Relaxed structures from a DFT study of the C11b MoSi2(110) / 4 atomic planes of hcp Ti(0001) / C11b MoSi2(110) junction

They can include metastable forms and reference structures, such as a clean host or a free molecule. Learned potentials proposed many of the starting structures, and made any amorphous part.

The stack (30 Mo, 60 Si and 28 Ti atoms), relaxed in r2SCAN under constraints:
118
Lattice="7.8012 0 0 -3.9006 6.7702 0 0 0 43" pbc="T T F"
Si 1.286 0 6.5
Mo 3.901 0 6.5
Si 6.516 0 6.5
Mo 0 2.257 6.5
Si 2.615 2.257 6.5
Si 5.186 2.257 6.5
Si -1.286 4.513 6.5
Si 1.285 4.513 6.5
Mo 3.901 4.513 6.5
Mo 0 0 8.766
Si 2.615 0 8.766
Si 5.186 0 8.766
Si -1.286 2.257 8.766
Si 1.285 2.257 8.766
Mo 3.901 2.257 8.766
Mo 0 4.513 8.766
Si 2.615 4.513 8.766
Si 5.186 4.513 8.766
Si 1.287 0.004 11.041
Si 6.51 0.003 11.047
Mo 0.003 2.255 11.02
Si 5.189 2.252 11.046
Si -1.288 4.513 11.02
Si 1.299 4.514 11.02
Mo 3.897 4.517 11.014
Mo 0 6.769 11.019
Si 2.612 2.254 11.053
Mo 0.017 4.52 13.244
Si 5.159 4.504 13.232
Si 2.602 0.008 13.306
Si 5.198 0.009 13.339
Si -1.29 2.247 13.32
Si 1.308 2.255 13.332
Mo 3.902 2.25 13.29
Si 2.596 4.509 13.333
Mo 3.895 6.766 13.306
Si -1.321 4.52 15.273
Mo 3.847 0.008 15.508
Mo 0.039 2.278 15.504
Mo 3.9 4.461 15.505
Si 1.235 4.577 15.618
Si -2.663 6.683 15.611
Si 2.612 2.248 15.721
Si 5.274 2.283 15.659
Si 2.6 6.755 15.682
Ti -1.33 4.399 17.698
Ti 2.023 0.724 17.902
Ti 6.891 1.535 17.864
Ti 1.554 3.434 17.902
Ti 3.737 5.533 17.891
Ti 0.965 6.281 17.88
Ti 4.16 2.46 17.959
Ti -0.222 3.206 20.083
Ti 4.854 4.1 20.105
Ti -0.823 6.03 20.084
Ti 0.349 0.298 20.163
Ti 5.325 1.183 20.179
Ti 2.038 5.061 20.179
Ti 2.555 2.188 20.26
Ti -1.312 4.442 22.406
Ti -0.795 1.567 22.488
Ti 3.72 5.447 22.488
Ti 0.894 6.331 22.504
Ti 2.067 0.6 22.582
Ti 4.191 2.529 22.562
Ti 1.466 3.423 22.585
Ti 4.883 4.168 24.707
Ti 0.278 0.348 24.786
Ti 5.307 1.096 24.776
Ti -0.312 3.195 24.765
Ti 2.153 5.095 24.802
Ti -0.781 5.905 24.764
Ti 2.577 2.226 24.969
Si -1.371 4.383 26.945
Si 3.768 4.349 27.009
Si 2.541 6.646 26.984
Si 0.004 2.054 27.05
Si 0.002 6.721 27.054
Mo 5.142 2.171 27.162
Mo 1.201 4.353 27.163
Mo -2.607 6.624 27.159
Si 2.561 2.113 27.394
Si 6.446 2.122 29.334
Si -0.067 4.376 29.335
Si 2.531 4.384 29.347
Si 3.845 6.622 29.328
Mo 1.225 2.111 29.422
Si 3.883 2.127 29.435
Mo 5.14 4.381 29.377
Si -1.361 6.623 29.36
Mo 1.247 6.635 29.36
Si -0.057 2.118 31.647
Si 2.53 2.119 31.647
Si -1.37 4.378 31.614
Mo 1.239 4.377 31.647
Si 3.854 4.38 31.621
Mo -2.658 6.633 31.648
Si -0.045 6.627 31.626
Si 2.533 6.629 31.62
Mo 5.146 2.115 31.653
Mo 1.242 2.118 33.901
Si 3.857 2.118 33.901
Si 6.428 2.118 33.901
Si -0.043 4.374 33.901
Si 2.528 4.374 33.901
Mo 5.143 4.374 33.901
Si -1.373 6.631 33.901
Mo 1.242 6.631 33.901
Si 3.857 6.631 33.901
Si -0.043 2.118 36.167
Si 2.528 2.118 36.167
Mo 5.143 2.118 36.167
Si -1.373 4.374 36.167
Mo 1.242 4.374 36.167
Si 3.857 4.374 36.167
Mo -2.658 6.631 36.167
Si -0.043 6.631 36.167
Si 2.528 6.631 36.167

The stack (30 Mo, 60 Si and 28 Ti atoms), relaxed in r2SCAN under constraints:
118
Lattice="7.8012 0 0 -3.9006 6.7702 0 0 0 43" pbc="T T F"
Si 1.286 0 6.5
Mo 3.901 0 6.5
Si 6.516 0 6.5
Mo 0 2.257 6.5
Si 2.615 2.257 6.5
Si 5.186 2.257 6.5
Si -1.286 4.513 6.5
Si 1.285 4.513 6.5
Mo 3.901 4.513 6.5
Mo 0 0 8.766
Si 2.615 0 8.766
Si 5.186 0 8.766
Si -1.286 2.257 8.766
Si 1.285 2.257 8.766
Mo 3.901 2.257 8.766
Mo 0 4.513 8.766
Si 2.615 4.513 8.766
Si 5.186 4.513 8.766
Mo -0.003 2.26 11.016
Si 2.613 2.256 11.018
Si 5.198 2.257 11.018
Si -1.29 4.516 11.045
Si 1.288 4.517 11.039
Mo 3.901 4.512 11.021
Si -2.612 6.766 11.044
Mo 0.003 6.767 11.022
Si 2.613 6.766 11.05
Si 1.262 2.246 13.234
Mo 3.917 2.261 13.245
Si 6.495 2.253 13.324
Si -2.603 4.523 13.335
Mo -0.005 4.509 13.314
Si 2.606 4.52 13.306
Mo -3.898 6.764 13.296
Si -1.29 6.76 13.314
Si 1.308 6.768 13.325
Si 2.584 2.259 15.282
Mo 3.939 0.027 15.505
Mo 0 2.206 15.503
Mo 3.849 4.525 15.515
Si 5.141 2.331 15.601
Si 1.237 4.423 15.606
Si 1.373 0.031 15.653
Si -1.298 4.502 15.679
Si 2.615 6.765 15.7
Ti 2.569 2.177 17.727
Ti 0.255 0.305 17.942
Ti 5.37 1.147 17.854
Ti -0.161 3.287 17.883
Ti 4.848 4.008 17.888
Ti 2.108 5.189 17.873
Ti -0.93 6.065 17.87
Ti -0.822 1.61 20.126
Ti 4.189 2.489 20.112
Ti 1.511 3.485 20.134
Ti 0.908 6.343 20.113
Ti 2.024 0.654 20.164
Ti -1.328 4.473 20.211
Ti 3.707 5.444 20.159
Ti 5.336 1.253 22.409
Ti 0.311 0.234 22.5
Ti 2.546 2.258 22.529
Ti -0.153 3.178 22.504
Ti 4.82 4.114 22.484
Ti 1.968 5.078 22.548
Ti -0.787 6.137 22.498
Ti -0.86 1.542 24.682
Ti 0.916 6.55 24.742
Ti 1.873 0.599 24.796
Ti 4.319 2.486 24.751
Ti -1.282 4.588 24.761
Ti 3.746 5.341 24.771
Ti 1.447 3.463 24.929
Si 5.398 1.311 26.924
Si 0.258 1.352 26.984
Si 4.023 3.643 27.031
Si -2.417 5.818 26.968
Si 0.121 5.75 27.035
Mo 2.825 1.344 27.141
Mo -1.116 3.527 27.14
Mo 2.731 5.843 27.138
Si 1.466 3.587 27.364
Si 1.494 1.313 29.326
Si 4.092 1.32 29.315
Si 5.38 3.573 29.314
Mo -1.123 5.83 29.337
Si 1.485 5.843 29.34
Si 4.081 5.845 29.307
Mo 6.686 1.315 29.353
Si 0.145 3.569 29.411
Mo 2.801 3.586 29.399
Si 0.172 1.317 31.598
Mo 2.786 1.32 31.624
Si 5.396 1.319 31.592
Mo -1.121 3.582 31.63
Si 1.496 3.578 31.624
Si 4.082 3.579 31.624
Si -2.408 5.838 31.597
Si 0.171 5.839 31.604
Mo 2.784 5.834 31.626
Si 1.499 1.322 33.878
Si 4.07 1.322 33.878
Mo 6.685 1.322 33.878
Si 0.169 3.578 33.878
Mo 2.784 3.578 33.878
Si 5.399 3.578 33.878
Mo -1.117 5.835 33.878
Si 1.499 5.835 33.878
Si 4.07 5.835 33.878
Si 0.169 1.322 36.144
Mo 2.784 1.322 36.144
Si 5.399 1.322 36.144
Mo -1.117 3.578 36.144
Si 1.499 3.578 36.144
Si 4.07 3.578 36.144
Si -2.402 5.835 36.144
Si 0.169 5.835 36.144
Mo 2.784 5.835 36.144

The stack (30 Mo, 60 Si and 28 Ti atoms), relaxed in r2SCAN under constraints:
118
Lattice="7.8012 0 0 -3.9006 6.7702 0 0 0 43" pbc="T T F"
Si 1.286 0 6.5
Mo 3.901 0 6.5
Si 6.516 0 6.5
Mo 0 2.257 6.5
Si 2.615 2.257 6.5
Si 5.186 2.257 6.5
Si -1.286 4.513 6.5
Si 1.285 4.513 6.5
Mo 3.901 4.513 6.5
Mo 0 0 8.766
Si 2.615 0 8.766
Si 5.186 0 8.766
Si -1.286 2.257 8.766
Si 1.285 2.257 8.766
Mo 3.901 2.257 8.766
Mo 0 4.513 8.766
Si 2.615 4.513 8.766
Si 5.186 4.513 8.766
Mo 3.901 0.002 11.018
Mo 0.004 2.253 11.014
Si 2.603 2.257 11.02
Si 5.189 2.258 11.02
Si -1.288 4.518 11.046
Mo 3.898 4.516 11.019
Si -2.609 6.768 11.045
Si 2.613 6.767 11.039
Si 1.288 4.517 11.052
Si -1.263 2.267 13.237
Mo 3.884 2.251 13.246
Mo 0.007 0.005 13.305
Si 1.303 2.262 13.33
Mo -0.002 4.52 13.291
Si 2.593 4.515 13.328
Si 5.192 4.522 13.318
Si -1.297 6.761 13.335
Si 1.299 6.763 13.301
Si 5.216 2.245 15.291
Mo -0.003 2.305 15.505
Mo 3.862 4.491 15.5
Mo 0.053 6.765 15.499
Si 6.566 0.075 15.593
Si 2.656 2.197 15.61
Si 1.3 0.017 15.676
Si -1.373 4.488 15.66
Si 1.287 4.524 15.714
Ti 5.254 2.409 17.731
Ti 2.944 0.494 17.861
Ti 0.181 1.274 17.896
Ti 2.364 3.354 17.896
Ti -3.01 5.254 17.852
Ti 1.88 6.062 17.891
Ti -0.246 4.31 17.953
Ti 4.709 0.735 20.078
Ti 4.117 3.61 20.141
Ti -1.415 5.591 20.139
Ti 1.885 1.726 20.18
Ti -0.909 2.703 20.166
Ti 3.551 6.492 20.166
Ti 1.363 4.601 20.267
Ti 0.218 5.933 22.446
Ti 1.36 0.128 22.547
Ti 6.345 0.995 22.525
Ti 0.73 2.981 22.537
Ti -2.037 3.953 22.544
Ti 3.62 2.063 22.552
Ti 3.077 4.872 22.589
Ti -1.373 5.588 24.733
Ti 4.655 0.59 24.788
Ti 1.842 1.799 24.818
Ti -0.949 2.535 24.815
Ti 1.246 4.655 24.789
Ti 3.706 6.547 24.841
Ti 4.136 3.67 24.979
Si 0.187 1.32 27.018
Si -2.49 5.787 27.033
Si 0.172 5.826 26.967
Si 5.448 1.389 27.081
Si 1.545 3.496 27.07
Mo 2.838 1.295 27.182
Mo -1.116 3.612 27.187
Mo 2.744 5.795 27.184
Si 4.102 3.552 27.412
Si 1.487 1.294 29.353
Si 4.083 1.296 29.386
Mo 6.691 1.308 29.382
Si 0.188 3.565 29.36
Mo 2.767 3.553 29.445
Mo -1.118 5.823 29.397
Si 1.476 5.818 29.36
Si 4.073 5.826 29.372
Si 5.424 3.569 29.457
Si 0.175 1.3 31.644
Si 5.398 1.299 31.65
Si -2.405 5.821 31.643
Si 0.172 5.82 31.637
Mo 2.784 1.304 31.671
Mo -1.112 3.556 31.676
Si 1.486 3.56 31.671
Si 4.072 3.561 31.67
Mo 2.782 5.818 31.67
Si 1.499 1.303 33.924
Si 4.07 1.303 33.924
Mo 6.685 1.303 33.924
Si 0.169 3.559 33.924
Mo 2.784 3.559 33.924
Si 5.399 3.559 33.924
Mo -1.116 5.816 33.924
Si 1.499 5.816 33.924
Si 4.07 5.816 33.924
Si 0.169 1.303 36.19
Mo 2.784 1.303 36.19
Si 5.399 1.303 36.19
Mo -1.116 3.559 36.19
Si 1.499 3.559 36.19
Si 4.07 3.559 36.19
Si -2.402 5.816 36.19
Si 0.169 5.816 36.19
Mo 2.784 5.816 36.19

One of the parted halves (15 Mo, 30 Si and 28 Ti atoms), relaxed in r2SCAN with the first 18 atoms held:
73
Lattice="7.8012 0 0 -3.9006 6.7702 0 0 0 43" pbc="T T F"
Si 1.286 0 6.5
Mo 3.901 0 6.5
Si 6.516 0 6.5
Mo 0 2.257 6.5
Si 2.615 2.257 6.5
Si 5.186 2.257 6.5
Si -1.286 4.513 6.5
Si 1.285 4.513 6.5
Mo 3.901 4.513 6.5
Mo 0 0 8.766
Si 2.615 0 8.766
Si 5.186 0 8.766
Si -1.286 2.257 8.766
Si 1.285 2.257 8.766
Mo 3.901 2.257 8.766
Mo 0 4.513 8.766
Si 2.615 4.513 8.766
Si 5.186 4.513 8.766
Mo -0.003 2.259 11.017
Si 2.614 2.255 11.018
Si 5.199 2.256 11.017
Si -1.29 4.515 11.046
Si 1.289 4.517 11.039
Mo 3.901 4.512 11.021
Si -2.612 6.765 11.044
Mo 0.003 6.766 11.022
Si 2.614 6.765 11.049
Si 1.262 2.245 13.232
Mo 3.918 2.26 13.244
Si 6.496 2.252 13.327
Si -2.602 4.521 13.335
Mo -0.003 4.508 13.314
Si 2.607 4.519 13.308
Mo -3.896 6.763 13.295
Si -1.287 6.758 13.315
Si 1.31 6.767 13.326
Si 2.583 2.256 15.276
Mo 3.941 0.025 15.505
Mo 0.002 2.204 15.505
Mo 3.853 4.523 15.516
Si 1.373 0.027 15.644
Si 5.138 2.325 15.61
Si 1.241 4.421 15.614
Si -1.296 4.497 15.678
Si 2.616 6.763 15.702
Ti 2.594 2.18 17.715
Ti 0.264 0.315 17.939
Ti 5.381 1.144 17.869
Ti -0.144 3.283 17.891
Ti 4.864 3.995 17.892
Ti 2.12 5.191 17.879
Ti -0.927 6.059 17.867
Ti 2.038 0.661 20.134
Ti -0.814 1.594 20.141
Ti 4.214 2.477 20.125
Ti 1.545 3.466 20.104
Ti 3.749 5.441 20.142
Ti 0.915 6.344 20.117
Ti -1.306 4.471 20.182
Ti 0.366 0.264 22.541
Ti 5.356 1.247 22.541
Ti 2.585 2.231 22.53
Ti -0.151 3.193 22.515
Ti 4.825 4.091 22.523
Ti 2.009 5.1 22.536
Ti -0.786 6.105 22.525
Ti 2.035 0.618 24.696
Ti -0.754 1.588 24.653
Ti 4.251 2.527 24.715
Ti 1.483 3.498 24.719
Ti -1.304 4.464 24.661
Ti 3.719 5.411 24.652
Ti 0.905 6.391 24.67

One of the parted halves (15 Mo, 30 Si and 28 Ti atoms, net moment 8 μB), relaxed in r2SCAN with the first 18 atoms held:
73
Lattice="7.8012 0 0 -3.9006 6.7702 0 0 0 43" pbc="T T F"
Si 1.286 0 6.5
Mo 3.901 0 6.5
Si 6.516 0 6.5
Mo 0 2.257 6.5
Si 2.615 2.257 6.5
Si 5.186 2.257 6.5
Si -1.286 4.513 6.5
Si 1.285 4.513 6.5
Mo 3.901 4.513 6.5
Mo 0 0 8.766
Si 2.615 0 8.766
Si 5.186 0 8.766
Si -1.286 2.257 8.766
Si 1.285 2.257 8.766
Mo 3.901 2.257 8.766
Mo 0 4.513 8.766
Si 2.615 4.513 8.766
Si 5.186 4.513 8.766
Mo -0.003 2.259 11.016
Si 2.614 2.254 11.018
Si 5.199 2.255 11.018
Si -1.29 4.515 11.045
Si 1.289 4.516 11.039
Mo 3.901 4.511 11.021
Si -2.612 6.764 11.044
Mo 0.003 6.766 11.021
Si 2.613 6.765 11.049
Si 1.262 2.244 13.233
Mo 3.918 2.258 13.244
Si 6.496 2.25 13.327
Si -2.602 4.519 13.335
Mo -0.004 4.506 13.313
Si 2.607 4.518 13.307
Si -1.288 6.757 13.314
Si 1.309 6.765 13.326
Mo 3.904 6.762 13.294
Si 2.583 2.253 15.278
Mo 3.941 0.023 15.505
Mo 0.001 2.201 15.504
Mo 3.852 4.521 15.515
Si 1.373 0.024 15.642
Si 5.138 2.323 15.609
Si 1.241 4.418 15.612
Si -1.297 4.495 15.678
Si 2.615 6.761 15.701
Ti 2.593 2.178 17.718
Ti 0.264 0.313 17.936
Ti 5.379 1.141 17.869
Ti -0.146 3.284 17.89
Ti 4.867 3.993 17.891
Ti 2.119 5.188 17.877
Ti -0.928 6.054 17.866
Ti 2.037 0.651 20.132
Ti -0.812 1.59 20.137
Ti 4.217 2.481 20.124
Ti 1.535 3.465 20.101
Ti 3.744 5.441 20.137
Ti 0.912 6.342 20.114
Ti -1.312 4.469 20.187
Ti 2.583 2.215 22.539
Ti -0.17 3.18 22.538
Ti 4.815 4.103 22.544
Ti 2.011 5.098 22.548
Ti -0.778 6.099 22.548
Ti 0.366 0.263 22.554
Ti 5.363 1.24 22.55
Ti 2.03 0.608 24.744
Ti -0.759 1.569 24.719
Ti 4.252 2.518 24.743
Ti 1.482 3.492 24.745
Ti -1.309 4.463 24.725
Ti 3.709 5.422 24.719
Ti 0.915 6.391 24.728

One of the parted halves (15 Mo and 30 Si atoms), relaxed in r2SCAN with the first 18 atoms held:
45
Lattice="7.8012 0 0 -3.9006 6.7702 0 0 0 43" pbc="T T F"
Si 1.499 1.322 33.878
Si 4.07 1.322 33.878
Mo 6.685 1.322 33.878
Si 0.169 3.578 33.878
Mo 2.784 3.578 33.878
Si 5.399 3.578 33.878
Mo -1.117 5.835 33.878
Si 1.499 5.835 33.878
Si 4.07 5.835 33.878
Si 0.169 1.322 36.144
Mo 2.784 1.322 36.144
Si 5.399 1.322 36.144
Mo -1.117 3.578 36.144
Si 1.499 3.578 36.144
Si 4.07 3.578 36.144
Si -2.402 5.835 36.144
Si 0.169 5.835 36.144
Mo 2.784 5.835 36.144
Si 0.155 1.323 27.09
Si 5.414 1.323 27.09
Si 1.513 3.58 27.09
Si 4.056 3.58 27.09
Si -2.388 5.837 27.09
Si 0.155 5.836 27.09
Mo 2.785 1.323 27.177
Mo -1.116 3.58 27.177
Mo 2.785 5.837 27.177
Si 1.502 1.323 29.328
Si 4.066 1.323 29.328
Si 0.166 3.58 29.328
Si 5.403 3.58 29.328
Si 1.502 5.836 29.328
Si 4.066 5.836 29.328
Mo 6.685 1.323 29.373
Mo 2.784 3.58 29.373
Mo -1.116 5.836 29.373
Si 0.176 1.322 31.61
Mo 2.784 1.322 31.624
Si 5.392 1.322 31.61
Mo -1.116 3.579 31.624
Si 1.491 3.579 31.61
Si 4.077 3.579 31.61
Si -2.409 5.836 31.61
Si 0.176 5.836 31.61
Mo 2.784 5.836 31.624
